Relaxed crystal structures

MnCo5Al2 (P4/mmm), relaxed in r2SCAN:
{"group": "P4/mmm", "cell": {"a": 4.011, "c": 5.688}, "sites": [["Mn", "1a", 0, 0, 0], ["Al", "1c", 0.5, 0.5, 0], ["Al", "1b", 0, 0, 0.5], ["Co", "1d", 0.5, 0.5, 0.5], ["Co", "4i", 0, 0.5, 0.2581]]}
